Relaxed surfaces of C3Zr4Tl2 (P-3m1)

Miller indices refer to the conventional cell with roughly a = 3.4 Å, c = 15.3 Å. A slab's termination, or an adsorbate's site, needn't be the most stable one. Unless it was free, the lattice is the bulk crystal's, which may come from another functional.

A (0001) slab (3 C, 2 Tl and 4 Zr atoms), relaxed in r2SCAN:
9
Lattice="3.3812 0 0 -1.6906 2.9282 0 0 0 27.8884" pbc="T T F"
Tl 1.691 0.976 7.467
Zr 0 0 10.044
C 0 1.952 11.169
Zr 1.691 0.976 12.649
C 0 0 13.944
Zr 0 1.952 15.24
C 1.691 0.976 16.719
Zr 0 0 17.844
Tl 0 1.952 20.421
